Relaxed crystal structures

Ca3Cu2Si2 (Immm), relaxed in r2SCAN:
{"group": "Immm", "cell": {"a": 4.106, "b": 4.416, "c": 17.32}, "sites": [["Ca", "2a", 0, 0, 0], ["Ca", "4j", 0.5, 0, 0.184], ["Cu", "4i", 0, 0, 0.4298], ["Si", "4j", 0.5, 0, 0.3682]]}

Ca3Cu2Si2 (C2/m), relaxed in r2SCAN:
{"group": "C2/m", "cell": {"a": 17.835, "b": 4.177, "c": 8.708, "beta": 104.23}, "sites": [["Ca", "2a", 0, 0, 0], ["Ca", "2c", 0, 0, 0.5], ["Ca", "4i", 0.6837, 0, 0.1028], ["Ca", "4i", 0.6829, 0, 0.5809], ["Cu", "4i", 0.5633, 0, 0.2809], ["Si", "4i", 0.4273, 0, 0.2125], ["Si", "4i", 0.1326, 0, 0.3156], ["Cu", "4i", 0.8719, 0, 0.1848]]}

Ca2AcCu2Si2 (C2/m), relaxed in r2SCAN:
{"group": "C2/m", "cell": {"a": 18.498, "b": 4.266, "c": 8.756, "beta": 103.75}, "sites": [["Ac", "2a", 0, 0, 0], ["Ac", "2c", 0, 0, 0.5], ["Ca", "4i", 0.6864, 0, 0.0981], ["Ca", "4i", 0.6867, 0, 0.5882], ["Cu", "4i", 0.5701, 0, 0.286], ["Si", "4i", 0.4282, 0, 0.2141], ["Si", "4i", 0.1372, 0, 0.3183], ["Cu", "4i", 0.8706, 0, 0.1848]]}

Ca4Cu3Si3 (P21/m), relaxed in r2SCAN:
{"group": "P2_1/m", "cell": {"a": 12.279, "b": 4.126, "c": 8.74, "beta": 100.34}, "sites": [["Ca", "2e", 0.1377, 0.75, 0.0411], ["Ca", "2e", 0.1378, 0.75, 0.5276], ["Ca", "2e", 0.4039, 0.25, 0.1111], ["Ca", "2e", 0.4029, 0.25, 0.5906], ["Si", "2e", 0.0435, 0.25, 0.2612], ["Cu", "2e", 0.9475, 0.75, 0.2367], ["Cu", "2e", 0.2348, 0.25, 0.3072], ["Si", "2e", 0.3347, 0.75, 0.3325], ["Si", "2e", 0.7555, 0.75, 0.1879], ["Cu", "2e", 0.6752, 0.25, 0.1681]]}

Ca3AcCu3Si3 (P21/m), relaxed in r2SCAN:
{"group": "P2_1/m", "cell": {"a": 12.686, "b": 4.222, "c": 8.601, "beta": 99.4}, "sites": [["Ac", "2e", 0.1427, 0.75, 0.0426], ["Ca", "2e", 0.1434, 0.75, 0.5313], ["Ca", "2e", 0.4074, 0.25, 0.1108], ["Ca", "2e", 0.4068, 0.25, 0.5921], ["Si", "2e", 0.0443, 0.25, 0.2714], ["Cu", "2e", 0.9498, 0.75, 0.2534], ["Cu", "2e", 0.2367, 0.25, 0.3171], ["Si", "2e", 0.3393, 0.75, 0.3373], ["Si", "2e", 0.7552, 0.75, 0.1914], ["Cu", "2e", 0.6751, 0.25, 0.1756]]}

Ca4Cu2ZnSi3 (P21/m), relaxed in r2SCAN:
{"group": "P2_1/m", "cell": {"a": 12.634, "b": 4.159, "c": 8.549, "beta": 99.75}, "sites": [["Ca", "2e", 0.1436, 0.75, 0.0425], ["Ca", "2e", 0.1446, 0.75, 0.5293], ["Ca", "2e", 0.4038, 0.25, 0.1083], ["Ca", "2e", 0.4051, 0.25, 0.5932], ["Si", "2e", 0.0479, 0.25, 0.2624], ["Zn", "2e", 0.9492, 0.75, 0.2383], ["Cu", "2e", 0.2355, 0.25, 0.3081], ["Si", "2e", 0.3362, 0.75, 0.3329], ["Si", "2e", 0.7548, 0.75, 0.189], ["Cu", "2e", 0.6772, 0.25, 0.1679]]}

Ca3Cu2Si2 (R-3m), relaxed in r2SCAN:
{"group": "R-3m", "cell": {"a": 4.099, "c": 35.128}, "sites": [["Ca", "3a", 0, 0, 0], ["Ca", "6c", 0, 0, 0.1126], ["Cu", "6c", 0, 0, 0.3923], ["Si", "6c", 0, 0, 0.2736]]}

Ca3Cu2Si2 (P-3m1), relaxed in r2SCAN:
{"group": "P-3m1", "cell": {"a": 4.109, "c": 12.03}, "sites": [["Ca", "1a", 0, 0, 0], ["Ca", "2c", 0, 0, 0.3255], ["Cu", "2d", "1/3", "2/3", 0.1718], ["Si", "2d", "1/3", "2/3", 0.8259]]}
